Relaxed structures from a DFT study of the reaction BH2* → BH* + H* (decomposition of an adsorbed fragment; the group's H moves to a surface Si atom that is three or more bonds from its site, and its B atom bonds to a surface Si atom that is two bonds from its site) at the two atoms of one dimer (Si-BH2 and Si-H) on otherwise clean Si(001)-2×1, strained by −3.0% in its plane

They can include metastable forms and reference structures, such as a clean host or a free molecule. Learned potentials proposed many of the starting structures, and made any amorphous part.

A slab (BH35Si112), relaxed in r2SCAN+rVV10 with the first 64 atoms held:
148
Lattice="14.9135 0 0 0 14.9135 0 0 0 25" pbc="T T F"
H 1.864 0.753 6
H 5.593 0.753 6
H 9.321 0.753 6
H 13.049 0.753 6
H 1.864 2.975 6
H 5.593 2.975 6
H 9.321 2.975 6
H 13.049 2.975 6
H 1.864 4.482 6
H 5.593 4.482 6
H 9.321 4.482 6
H 13.049 4.482 6
H 1.864 6.704 6
H 5.593 6.704 6
H 9.321 6.704 6
H 13.049 6.704 6
H 1.864 8.21 6
H 5.593 8.21 6
H 9.321 8.21 6
H 13.049 8.21 6
H 1.864 10.432 6
H 5.593 10.432 6
H 9.321 10.432 6
H 13.049 10.432 6
H 1.864 11.938 6
H 5.593 11.938 6
H 9.321 11.938 6
H 13.049 11.938 6
H 1.864 14.16 6
H 5.593 14.16 6
H 9.321 14.16 6
H 13.049 14.16 6
Si 1.864 1.864 6.993
Si 5.593 1.864 6.993
Si 9.321 1.864 6.993
Si 13.049 1.864 6.993
Si 1.864 5.593 6.993
Si 5.593 5.593 6.993
Si 9.321 5.593 6.993
Si 13.049 5.593 6.993
Si 1.864 9.321 6.993
Si 5.593 9.321 6.993
Si 9.321 9.321 6.993
Si 13.049 9.321 6.993
Si 1.864 13.049 6.993
Si 5.593 13.049 6.993
Si 9.321 13.049 6.993
Si 13.049 13.049 6.993
Si 0 1.864 8.38
Si 3.728 1.864 8.38
Si 7.457 1.864 8.38
Si 11.185 1.864 8.38
Si 0 5.593 8.38
Si 3.728 5.593 8.38
Si 7.457 5.593 8.38
Si 11.185 5.593 8.38
Si 0 9.321 8.38
Si 3.728 9.321 8.38
Si 7.457 9.321 8.38
Si 11.185 9.321 8.38
Si 0 13.049 8.38
Si 3.728 13.049 8.38
Si 7.457 13.049 8.38
Si 11.185 13.049 8.38
Si 3.791 0 9.769
Si 7.444 0 9.769
Si 11.248 0 9.771
Si 14.893 0 9.769
Si 3.751 3.728 9.766
Si 7.4 3.728 9.771
Si 11.205 3.727 9.764
Si 14.856 3.727 9.767
Si 3.789 7.457 9.771
Si 7.423 7.457 9.76
Si 11.239 7.457 9.767
Si 14.891 7.457 9.768
Si 3.751 11.185 9.766
Si 7.4 11.186 9.771
Si 11.205 11.186 9.764
Si 14.856 11.187 9.767
Si 9.328 7.457 11.048
Si 1.888 0 11.064
Si 9.35 0 11.072
Si 1.844 3.728 11.062
Si 9.305 3.729 11.068
Si 1.884 7.457 11.065
Si 1.844 11.186 11.062
Si 9.305 11.183 11.067
Si 5.624 0 11.245
Si 5.566 3.731 11.248
Si 13.023 3.721 11.238
Si 13.069 7.457 11.243
Si 5.566 11.183 11.248
Si 13.023 11.193 11.238
Si 13.076 0 11.253
Si 5.617 7.457 11.254
Si 1.864 1.865 12.427
Si 9.322 1.867 12.437
Si 1.862 5.591 12.427
Si 9.278 5.602 12.408
Si 1.862 9.323 12.427
Si 9.278 9.312 12.408
Si 1.864 13.049 12.426
Si 9.322 13.046 12.436
Si 5.591 1.864 12.675
Si 13.045 1.866 12.684
Si 5.601 5.589 12.685
Si 13.058 5.585 12.663
Si 5.602 9.325 12.684
Si 13.057 9.328 12.663
Si 13.045 13.047 12.685
Si 5.591 13.05 12.676
Si 11.075 5.616 13.916
Si 11.074 9.298 13.918
Si 3.64 1.748 13.978
Si 11.097 1.741 13.999
Si 0.088 1.981 13.978
Si 7.54 1.977 13.983
Si 0.086 5.468 13.979
Si 7.564 5.505 13.98
Si 3.641 5.71 13.974
Si 3.642 9.206 13.973
Si 0.086 9.442 13.979
Si 7.564 9.408 13.98
Si 0.089 12.929 13.978
Si 7.54 12.935 13.982
Si 3.64 13.169 13.979
Si 11.096 13.173 13.998
Si 0.992 -0.001 14.721
Si 8.447 -0.001 14.727
Si 2.737 3.731 14.722
Si 10.125 3.684 14.745
Si 0.985 7.455 14.717
Si 2.737 11.186 14.722
Si 10.124 11.23 14.746
Si 7.954 7.457 15.195
Si 10.481 7.456 15.219
Si 3.194 0.002 15.514
Si 10.649 0 15.529
Si 0.533 3.725 15.518
Si 7.931 3.734 15.515
Si 3.188 7.459 15.506
Si 0.534 11.186 15.518
Si 7.93 11.179 15.516
H 11.244 7.456 16.501
B 8.707 7.456 16.972
H 8.954 6.421 17.516
H 8.959 8.492 17.512

A slab (BH35Si112), relaxed in r2SCAN+rVV10 with the first 64 atoms held:
148
Lattice="14.9135 0 0 0 14.9135 0 0 0 25" pbc="T T F"
H 1.864 0.753 6
H 5.593 0.753 6
H 9.321 0.753 6
H 13.049 0.753 6
H 1.864 2.975 6
H 5.593 2.975 6
H 9.321 2.975 6
H 13.049 2.975 6
H 1.864 4.482 6
H 5.593 4.482 6
H 9.321 4.482 6
H 13.049 4.482 6
H 1.864 6.704 6
H 5.593 6.704 6
H 9.321 6.704 6
H 13.049 6.704 6
H 1.864 8.21 6
H 5.593 8.21 6
H 9.321 8.21 6
H 13.049 8.21 6
H 1.864 10.432 6
H 5.593 10.432 6
H 9.321 10.432 6
H 13.049 10.432 6
H 1.864 11.938 6
H 5.593 11.938 6
H 9.321 11.938 6
H 13.049 11.938 6
H 1.864 14.16 6
H 5.593 14.16 6
H 9.321 14.16 6
H 13.049 14.16 6
Si 1.864 1.864 6.993
Si 5.593 1.864 6.993
Si 9.321 1.864 6.993
Si 13.049 1.864 6.993
Si 1.864 5.593 6.993
Si 5.593 5.593 6.993
Si 9.321 5.593 6.993
Si 13.049 5.593 6.993
Si 1.864 9.321 6.993
Si 5.593 9.321 6.993
Si 9.321 9.321 6.993
Si 13.049 9.321 6.993
Si 1.864 13.049 6.993
Si 5.593 13.049 6.993
Si 9.321 13.049 6.993
Si 13.049 13.049 6.993
Si 0 1.864 8.38
Si 3.728 1.864 8.38
Si 7.457 1.864 8.38
Si 11.185 1.864 8.38
Si 0 5.593 8.38
Si 3.728 5.593 8.38
Si 7.457 5.593 8.38
Si 11.185 5.593 8.38
Si 0 9.321 8.38
Si 3.728 9.321 8.38
Si 7.457 9.321 8.38
Si 11.185 9.321 8.38
Si 0 13.049 8.38
Si 3.728 13.049 8.38
Si 7.457 13.049 8.38
Si 11.185 13.049 8.38
Si 14.848 0 9.769
Si 3.789 3.729 9.773
Si 7.437 3.73 9.769
Si 11.229 3.733 9.782
Si 14.886 3.728 9.765
Si 3.735 7.451 9.753
Si 7.407 7.458 9.764
Si 11.219 7.451 9.76
Si 14.855 7.456 9.768
Si 3.78 11.193 9.756
Si 7.448 11.185 9.764
Si 11.253 11.189 9.766
Si 14.899 11.186 9.763
Si 3.753 14.911 9.774
Si 7.398 14.912 9.776
Si 11.189 14.909 9.777
Si 1.839 0.001 11.063
Si 1.88 3.726 11.06
Si 9.324 3.742 11.096
Si 9.315 7.443 11.054
Si 1.843 7.457 11.066
Si 1.889 11.188 11.063
Si 9.353 11.193 11.066
Si 9.286 14.89 11.097
Si 13.015 0 11.246
Si 13.072 3.729 11.247
Si 5.556 7.44 11.209
Si 13.032 7.453 11.248
Si 5.61 11.214 11.213
Si 13.088 11.189 11.24
Si 5.625 3.726 11.252
Si 5.572 14.908 11.263
Si 1.86 1.865 12.427
Si 9.314 1.86 12.436
Si 1.855 5.589 12.424
Si 1.894 9.324 12.427
Si 9.489 9.312 12.384
Si 1.86 13.051 12.428
Si 9.324 5.615 12.462
Si 9.296 13.023 12.48
Si 5.533 9.326 12.58
Si 5.596 1.866 12.69
Si 13.041 1.864 12.679
Si 5.576 5.604 12.674
Si 13.039 5.587 12.682
Si 13.088 9.326 12.664
Si 5.604 13.038 12.701
Si 13.042 13.05 12.674
Si 7.574 9.279 13.676
Si 0.082 1.748 13.978
Si 7.548 1.748 13.995
Si 3.636 1.987 13.978
Si 11.088 1.969 13.982
Si 3.629 5.471 13.972
Si 11.083 5.523 13.982
Si 0.083 5.711 13.977
Si 7.511 5.704 14.006
Si 0.117 9.207 13.968
Si 3.663 9.448 13.993
Si 11.163 9.416 13.981
Si 3.637 12.934 13.975
Si 11.102 12.914 13.989
Si 0.081 13.168 13.977
Si 7.537 13.09 14.056
Si 2.733 0.003 14.719
Si 0.985 3.73 14.725
Si 2.748 7.462 14.716
Si 1.002 11.193 14.716
Si 10.199 14.893 14.731
Si 8.476 3.728 14.765
Si 8.435 11.087 14.904
Si 10.643 7.48 15.162
Si 8.268 7.554 15.238
Si 0.531 0.001 15.511
Si 3.19 3.73 15.518
Si 10.681 3.74 15.494
Si 0.548 7.462 15.508
Si 3.204 11.197 15.522
Si 10.723 11.156 15.518
Si 7.999 14.9 15.522
B 7.37 9.255 15.777
H 6.191 9.369 15.937
H 8.097 9.954 16.493
H 11.167 7.481 16.56

A slab (BH37Si112), relaxed in r2SCAN+rVV10 with the first 64 atoms held:
150
Lattice="14.9135 0 0 0 14.9135 0 0 0 25" pbc="T T F"
H 1.864 0.753 6
H 5.593 0.753 6
H 9.321 0.753 6
H 13.049 0.753 6
H 1.864 2.975 6
H 5.593 2.975 6
H 9.321 2.975 6
H 13.049 2.975 6
H 1.864 4.482 6
H 5.593 4.482 6
H 9.321 4.482 6
H 13.049 4.482 6
H 1.864 6.704 6
H 5.593 6.704 6
H 9.321 6.704 6
H 13.049 6.704 6
H 1.864 8.21 6
H 5.593 8.21 6
H 9.321 8.21 6
H 13.049 8.21 6
H 1.864 10.432 6
H 5.593 10.432 6
H 9.321 10.432 6
H 13.049 10.432 6
H 1.864 11.938 6
H 5.593 11.938 6
H 9.321 11.938 6
H 13.049 11.938 6
H 1.864 14.16 6
H 5.593 14.16 6
H 9.321 14.16 6
H 13.049 14.16 6
Si 1.864 1.864 6.993
Si 5.593 1.864 6.993
Si 9.321 1.864 6.993
Si 13.049 1.864 6.993
Si 1.864 5.593 6.993
Si 5.593 5.593 6.993
Si 9.321 5.593 6.993
Si 13.049 5.593 6.993
Si 1.864 9.321 6.993
Si 5.593 9.321 6.993
Si 9.321 9.321 6.993
Si 13.049 9.321 6.993
Si 1.864 13.049 6.993
Si 5.593 13.049 6.993
Si 9.321 13.049 6.993
Si 13.049 13.049 6.993
Si 0 1.864 8.38
Si 3.728 1.864 8.38
Si 7.457 1.864 8.38
Si 11.185 1.864 8.38
Si 0 5.593 8.38
Si 3.728 5.593 8.38
Si 7.457 5.593 8.38
Si 11.185 5.593 8.38
Si 0 9.321 8.38
Si 3.728 9.321 8.38
Si 7.457 9.321 8.38
Si 11.185 9.321 8.38
Si 0 13.049 8.38
Si 3.728 13.049 8.38
Si 7.457 13.049 8.38
Si 11.185 13.049 8.38
Si 3.752 7.449 9.746
Si 14.853 0.002 9.768
Si 3.785 3.731 9.781
Si 7.435 3.73 9.774
Si 11.218 3.734 9.785
Si 14.885 3.728 9.77
Si 11.218 7.448 9.758
Si 7.41 7.457 9.764
Si 14.868 7.453 9.758
Si 3.769 11.195 9.757
Si 7.435 11.185 9.759
Si 11.245 11.193 9.757
Si 14.903 11.189 9.761
Si 3.756 14.91 9.78
Si 7.402 14.911 9.781
Si 11.187 14.908 9.783
Si 1.857 7.455 11.046
Si 9.346 11.192 11.049
Si 1.838 0.002 11.069
Si 1.875 3.734 11.076
Si 9.318 3.747 11.112
Si 9.318 7.433 11.055
Si 1.882 11.183 11.079
Si 9.286 14.881 11.114
Si 13.022 0.011 11.244
Si 13.062 3.725 11.247
Si 5.564 7.434 11.213
Si 13.045 7.442 11.227
Si 5.597 11.215 11.209
Si 13.081 11.203 11.22
Si 5.625 3.735 11.261
Si 5.578 14.903 11.272
Si 1.859 1.866 12.437
Si 9.313 1.857 12.448
Si 1.893 5.608 12.418
Si 1.936 9.305 12.413
Si 9.441 9.314 12.362
Si 1.857 13.053 12.44
Si 9.304 5.62 12.489
Si 9.25 12.999 12.48
Si 5.54 9.327 12.567
Si 13.104 9.327 12.612
Si 5.596 1.866 12.69
Si 13.041 1.867 12.693
Si 5.585 5.605 12.696
Si 13.019 5.587 12.674
Si 5.607 13.031 12.712
Si 13.065 13.058 12.664
Si 7.567 9.331 13.663
Si 0.087 5.638 13.925
Si 0.129 9.29 13.907
Si 11.174 9.324 13.9
Si 11.096 13.017 13.933
Si 0.084 1.747 13.996
Si 7.545 1.766 14.003
Si 3.639 1.976 13.984
Si 11.088 1.987 14.004
Si 3.621 5.523 13.971
Si 11.071 5.531 13.997
Si 3.663 9.391 13.973
Si 3.639 12.937 13.984
Si 0.082 13.184 14.003
Si 7.506 5.747 14.061
Si 7.532 13.015 14.089
Si 2.733 -0.001 14.734
Si 1.04 3.701 14.737
Si 1.057 11.233 14.726
Si 10.145 0.031 14.758
Si 8.462 3.753 14.784
Si 0.76 7.465 15.215
Si 3.151 7.46 15.179
Si 10.6 7.479 15.178
Si 10.531 11.144 15.19
Si 8.227 7.645 15.283
Si 8.158 11.037 15.259
Si 0.529 0.011 15.533
Si 3.238 3.746 15.497
Si 10.674 3.754 15.508
Si 3.252 11.169 15.495
Si 7.951 14.888 15.508
B 7.297 9.322 15.777
H 6.105 9.301 15.904
H 11.146 11.141 16.549
H 0.145 7.48 16.572
H 3.693 7.457 16.569
H 11.184 7.525 16.551

A slab (BH35Si112), relaxed in r2SCAN+rVV10 with the first 64 atoms held:
148
Lattice="14.9135 0 0 0 14.9135 0 0 0 25" pbc="T T F"
H 1.864 0.753 6
H 5.593 0.753 6
H 9.321 0.753 6
H 13.049 0.753 6
H 1.864 2.975 6
H 5.593 2.975 6
H 9.321 2.975 6
H 13.049 2.975 6
H 1.864 4.482 6
H 5.593 4.482 6
H 9.321 4.482 6
H 13.049 4.482 6
H 1.864 6.704 6
H 5.593 6.704 6
H 9.321 6.704 6
H 13.049 6.704 6
H 1.864 8.21 6
H 5.593 8.21 6
H 9.321 8.21 6
H 13.049 8.21 6
H 1.864 10.432 6
H 5.593 10.432 6
H 9.321 10.432 6
H 13.049 10.432 6
H 1.864 11.938 6
H 5.593 11.938 6
H 9.321 11.938 6
H 13.049 11.938 6
H 1.864 14.16 6
H 5.593 14.16 6
H 9.321 14.16 6
H 13.049 14.16 6
Si 1.864 1.864 6.993
Si 5.593 1.864 6.993
Si 9.321 1.864 6.993
Si 13.049 1.864 6.993
Si 1.864 5.593 6.993
Si 5.593 5.593 6.993
Si 9.321 5.593 6.993
Si 13.049 5.593 6.993
Si 1.864 9.321 6.993
Si 5.593 9.321 6.993
Si 9.321 9.321 6.993
Si 13.049 9.321 6.993
Si 1.864 13.049 6.993
Si 5.593 13.049 6.993
Si 9.321 13.049 6.993
Si 13.049 13.049 6.993
Si 0 1.864 8.38
Si 3.728 1.864 8.38
Si 7.457 1.864 8.38
Si 11.185 1.864 8.38
Si 0 5.593 8.38
Si 3.728 5.593 8.38
Si 7.457 5.593 8.38
Si 11.185 5.593 8.38
Si 0 9.321 8.38
Si 3.728 9.321 8.38
Si 7.457 9.321 8.38
Si 11.185 9.321 8.38
Si 0 13.049 8.38
Si 3.728 13.049 8.38
Si 7.457 13.049 8.38
Si 11.185 13.049 8.38
Si 14.855 0.002 9.767
Si 3.784 3.732 9.779
Si 7.434 3.73 9.772
Si 11.216 3.734 9.785
Si 14.886 3.728 9.77
Si 3.741 7.448 9.75
Si 11.213 7.449 9.758
Si 7.404 7.456 9.762
Si 14.866 7.453 9.758
Si 3.774 11.194 9.756
Si 7.445 11.186 9.765
Si 11.245 11.193 9.758
Si 14.907 11.188 9.762
Si 3.759 14.91 9.778
Si 7.403 14.911 9.779
Si 11.186 14.907 9.783
Si 1.843 0.002 11.064
Si 1.876 3.735 11.075
Si 9.315 3.748 11.109
Si 9.31 7.435 11.052
Si 1.847 7.455 11.06
Si 1.887 11.182 11.078
Si 9.356 11.196 11.064
Si 9.285 14.879 11.112
Si 13.023 0.013 11.241
Si 13.061 3.723 11.245
Si 5.558 7.431 11.209
Si 13.041 7.439 11.225
Si 5.603 11.216 11.208
Si 13.083 11.204 11.219
Si 5.624 3.733 11.258
Si 5.58 14.901 11.271
Si 1.861 1.864 12.432
Si 9.309 1.858 12.44
Si 1.892 5.604 12.43
Si 1.937 9.308 12.425
Si 9.44 9.31 12.37
Si 1.865 13.054 12.434
Si 9.299 5.622 12.486
Si 9.256 13.006 12.497
Si 5.539 9.325 12.561
Si 13.103 9.326 12.607
Si 5.596 1.865 12.686
Si 13.04 1.866 12.692
Si 5.584 5.603 12.692
Si 13.011 5.586 12.673
Si 5.613 13.032 12.714
Si 13.075 13.059 12.66
Si 7.56 9.328 13.663
Si 0.07 5.629 13.934
Si 0.115 9.293 13.916
Si 11.182 9.309 13.904
Si 11.119 13.024 13.944
Si 0.086 1.745 13.988
Si 7.544 1.765 13.998
Si 3.64 1.977 13.98
Si 11.081 1.986 13.992
Si 3.627 5.516 13.975
Si 11.064 5.526 13.995
Si 3.672 9.396 13.975
Si 3.643 12.935 13.98
Si 0.093 13.184 13.995
Si 7.503 5.75 14.058
Si 7.533 13.021 14.098
Si 2.737 -0.001 14.73
Si 1.041 3.699 14.734
Si 1.058 11.231 14.725
Si 10.145 0.028 14.757
Si 8.456 3.754 14.779
Si 10.506 11.142 15.133
Si 0.785 7.462 15.166
Si 3.173 7.459 15.177
Si 10.597 7.47 15.185
Si 8.225 7.644 15.284
Si 8.153 11.037 15.264
Si 0.533 0.01 15.529
Si 3.238 3.74 15.501
Si 10.666 3.747 15.504
Si 3.255 11.171 15.496
Si 7.951 14.895 15.515
B 7.293 9.322 15.772
H 6.102 9.302 15.909
H 3.701 7.456 16.571
H 11.18 7.509 16.558

A slab (BH35Si112), relaxed in r2SCAN+rVV10 with the first 64 atoms held:
148
Lattice="14.9135 0 0 0 14.9135 0 0 0 25" pbc="T T F"
H 1.864 0.753 6
H 5.593 0.753 6
H 9.321 0.753 6
H 13.049 0.753 6
H 1.864 2.975 6
H 5.593 2.975 6
H 9.321 2.975 6
H 13.049 2.975 6
H 1.864 4.482 6
H 5.593 4.482 6
H 9.321 4.482 6
H 13.049 4.482 6
H 1.864 6.704 6
H 5.593 6.704 6
H 9.321 6.704 6
H 13.049 6.704 6
H 1.864 8.21 6
H 5.593 8.21 6
H 9.321 8.21 6
H 13.049 8.21 6
H 1.864 10.432 6
H 5.593 10.432 6
H 9.321 10.432 6
H 13.049 10.432 6
H 1.864 11.938 6
H 5.593 11.938 6
H 9.321 11.938 6
H 13.049 11.938 6
H 1.864 14.16 6
H 5.593 14.16 6
H 9.321 14.16 6
H 13.049 14.16 6
Si 1.864 1.864 6.993
Si 5.593 1.864 6.993
Si 9.321 1.864 6.993
Si 13.049 1.864 6.993
Si 1.864 5.593 6.993
Si 5.593 5.593 6.993
Si 9.321 5.593 6.993
Si 13.049 5.593 6.993
Si 1.864 9.321 6.993
Si 5.593 9.321 6.993
Si 9.321 9.321 6.993
Si 13.049 9.321 6.993
Si 1.864 13.049 6.993
Si 5.593 13.049 6.993
Si 9.321 13.049 6.993
Si 13.049 13.049 6.993
Si 0 1.864 8.38
Si 3.728 1.864 8.38
Si 7.457 1.864 8.38
Si 11.185 1.864 8.38
Si 0 5.593 8.38
Si 3.728 5.593 8.38
Si 7.457 5.593 8.38
Si 11.185 5.593 8.38
Si 0 9.321 8.38
Si 3.728 9.321 8.38
Si 7.457 9.321 8.38
Si 11.185 9.321 8.38
Si 0 13.049 8.38
Si 3.728 13.049 8.38
Si 7.457 13.049 8.38
Si 11.185 13.049 8.38
Si 3.757 7.448 9.743
Si 14.847 0 9.773
Si 3.787 3.735 9.782
Si 7.437 3.73 9.764
Si 11.205 3.732 9.777
Si 14.88 3.731 9.769
Si 11.208 7.448 9.753
Si 7.419 7.457 9.761
Si 14.859 7.455 9.76
Si 3.776 11.191 9.763
Si 7.45 11.189 9.76
Si 11.237 11.196 9.755
Si 14.896 11.186 9.767
Si 3.763 14.908 9.789
Si 7.407 14.91 9.781
Si 11.184 14.908 9.785
Si 1.857 7.456 11.04
Si 1.871 3.729 11.077
Si 9.31 3.757 11.108
Si 9.32 7.455 11.062
Si 1.88 11.183 11.084
Si 9.353 11.211 11.064
Si 1.836 14.91 11.074
Si 9.287 14.879 11.118
Si 13.05 3.713 11.23
Si 5.571 7.429 11.203
Si 13.032 7.456 11.223
Si 5.614 11.221 11.207
Si 13.07 11.215 11.219
Si 13.017 0 11.253
Si 5.633 3.723 11.252
Si 5.59 14.888 11.281
Si 1.862 1.864 12.447
Si 9.313 1.866 12.43
Si 1.918 5.619 12.427
Si 1.956 9.288 12.432
Si 9.463 9.333 12.372
Si 9.3 5.631 12.48
Si 5.587 9.325 12.546
Si 1.868 13.048 12.459
Si 9.284 13.017 12.509
Si 12.962 5.583 12.635
Si 13.004 9.34 12.609
Si 5.621 1.859 12.687
Si 13.024 1.867 12.687
Si 5.629 5.596 12.676
Si 5.661 13.018 12.736
Si 13.023 13.053 12.687
Si 7.594 9.32 13.666
Si 0.017 5.56 13.898
Si 0.04 9.387 13.881
Si 0.066 1.749 13.995
Si 7.564 1.749 14.003
Si 3.66 1.968 13.975
Si 11.07 1.969 13.986
Si 3.677 5.497 13.96
Si 11.052 5.533 14.003
Si 3.725 9.414 13.96
Si 11.123 9.438 13.977
Si 3.674 12.932 13.983
Si 11.093 12.897 14.012
Si 0.064 13.181 14.001
Si 7.524 5.761 14.069
Si 7.584 12.972 14.128
Si 1.081 3.679 14.722
Si 0.95 7.476 14.705
Si 1.101 11.261 14.721
Si 2.759 14.904 14.733
Si 10.197 14.883 14.74
Si 8.46 3.748 14.779
Si 3.271 7.46 15.145
Si 10.612 7.503 15.162
Si 8.238 7.652 15.304
Si 8.36 11.013 15.257
Si 0.55 0.009 15.513
Si 3.269 3.738 15.499
Si 10.672 3.737 15.501
Si 10.739 11.147 15.54
Si 3.288 11.165 15.503
Si 8.002 14.878 15.502
B 7.356 9.38 15.76
H 6.165 9.406 15.908
H 11.192 7.507 16.538
H 3.556 7.458 16.608

A slab (BH35Si112), relaxed in r2SCAN+rVV10 with the first 64 atoms held:
148
Lattice="14.9135 0 0 0 14.9135 0 0 0 25" pbc="T T F"
H 1.864 0.753 6
H 5.593 0.753 6
H 9.321 0.753 6
H 13.049 0.753 6
H 1.864 2.975 6
H 5.593 2.975 6
H 9.321 2.975 6
H 13.049 2.975 6
H 1.864 4.482 6
H 5.593 4.482 6
H 9.321 4.482 6
H 13.049 4.482 6
H 1.864 6.704 6
H 5.593 6.704 6
H 9.321 6.704 6
H 13.049 6.704 6
H 1.864 8.21 6
H 5.593 8.21 6
H 9.321 8.21 6
H 13.049 8.21 6
H 1.864 10.432 6
H 5.593 10.432 6
H 9.321 10.432 6
H 13.049 10.432 6
H 1.864 11.938 6
H 5.593 11.938 6
H 9.321 11.938 6
H 13.049 11.938 6
H 1.864 14.16 6
H 5.593 14.16 6
H 9.321 14.16 6
H 13.049 14.16 6
Si 1.864 1.864 6.993
Si 5.593 1.864 6.993
Si 9.321 1.864 6.993
Si 13.049 1.864 6.993
Si 1.864 5.593 6.993
Si 5.593 5.593 6.993
Si 9.321 5.593 6.993
Si 13.049 5.593 6.993
Si 1.864 9.321 6.993
Si 5.593 9.321 6.993
Si 9.321 9.321 6.993
Si 13.049 9.321 6.993
Si 1.864 13.049 6.993
Si 5.593 13.049 6.993
Si 9.321 13.049 6.993
Si 13.049 13.049 6.993
Si 0 1.864 8.381
Si 3.728 1.864 8.381
Si 7.457 1.864 8.381
Si 11.185 1.864 8.381
Si 0 5.593 8.381
Si 3.728 5.593 8.381
Si 7.457 5.593 8.381
Si 11.185 5.593 8.381
Si 0 9.321 8.381
Si 3.728 9.321 8.381
Si 7.457 9.321 8.381
Si 11.185 9.321 8.381
Si 0 13.049 8.381
Si 3.728 13.049 8.381
Si 7.457 13.049 8.381
Si 11.185 13.049 8.381
Si 14.853 0.002 9.767
Si 3.791 3.731 9.776
Si 7.439 3.73 9.774
Si 11.223 3.735 9.788
Si 14.883 3.728 9.769
Si 3.737 7.449 9.752
Si 11.217 7.449 9.759
Si 7.408 7.457 9.765
Si 14.861 7.453 9.764
Si 3.776 11.194 9.753
Si 7.439 11.185 9.76
Si 11.251 11.191 9.761
Si 14.901 11.188 9.761
Si 3.759 14.91 9.777
Si 7.403 14.911 9.782
Si 11.185 14.907 9.78
Si 9.35 11.193 11.05
Si 1.843 0.003 11.061
Si 1.88 3.728 11.06
Si 9.321 3.749 11.113
Si 9.316 7.435 11.055
Si 1.845 7.457 11.066
Si 1.888 11.189 11.065
Si 9.287 14.882 11.114
Si 13.018 0.011 11.239
Si 5.556 7.434 11.208
Si 13.037 7.442 11.235
Si 5.601 11.217 11.209
Si 13.085 11.194 11.23
Si 5.628 3.733 11.261
Si 13.066 3.733 11.256
Si 5.578 14.903 11.272
Si 1.86 1.866 12.426
Si 9.312 1.858 12.447
Si 1.854 5.59 12.425
Si 1.898 9.323 12.426
Si 9.44 9.315 12.364
Si 1.857 13.054 12.426
Si 9.303 5.623 12.49
Si 9.25 13.001 12.481
Si 5.543 9.325 12.563
Si 13.118 9.32 12.633
Si 5.594 1.867 12.691
Si 13.037 1.865 12.687
Si 5.59 5.61 12.692
Si 13.031 5.593 12.693
Si 5.606 13.032 12.714
Si 13.06 13.059 12.658
Si 7.566 9.328 13.668
Si 11.173 9.32 13.902
Si 11.096 13.014 13.935
Si 0.083 1.75 13.977
Si 7.544 1.763 14.002
Si 3.634 1.987 13.98
Si 11.086 1.986 14.002
Si 3.63 5.473 13.971
Si 11.071 5.534 13.999
Si 0.081 5.715 13.979
Si 0.122 9.203 13.967
Si 3.675 9.446 13.981
Si 3.632 12.933 13.974
Si 0.084 13.174 13.98
Si 7.506 5.747 14.064
Si 7.531 13.016 14.088
Si 2.733 0.003 14.723
Si 0.985 3.733 14.723
Si 2.754 7.466 14.712
Si 0.999 11.192 14.714
Si 10.143 0.028 14.756
Si 8.46 3.75 14.782
Si 10.596 7.48 15.184
Si 10.53 11.139 15.192
Si 8.223 7.644 15.289
Si 8.156 11.038 15.261
Si 0.53 0.006 15.515
Si 3.189 3.733 15.517
Si 10.669 3.753 15.506
Si 0.552 7.463 15.512
Si 3.2 11.191 15.513
Si 7.95 14.888 15.51
B 7.294 9.324 15.78
H 6.101 9.302 15.909
H 11.177 7.526 16.557
H 11.141 11.14 16.552
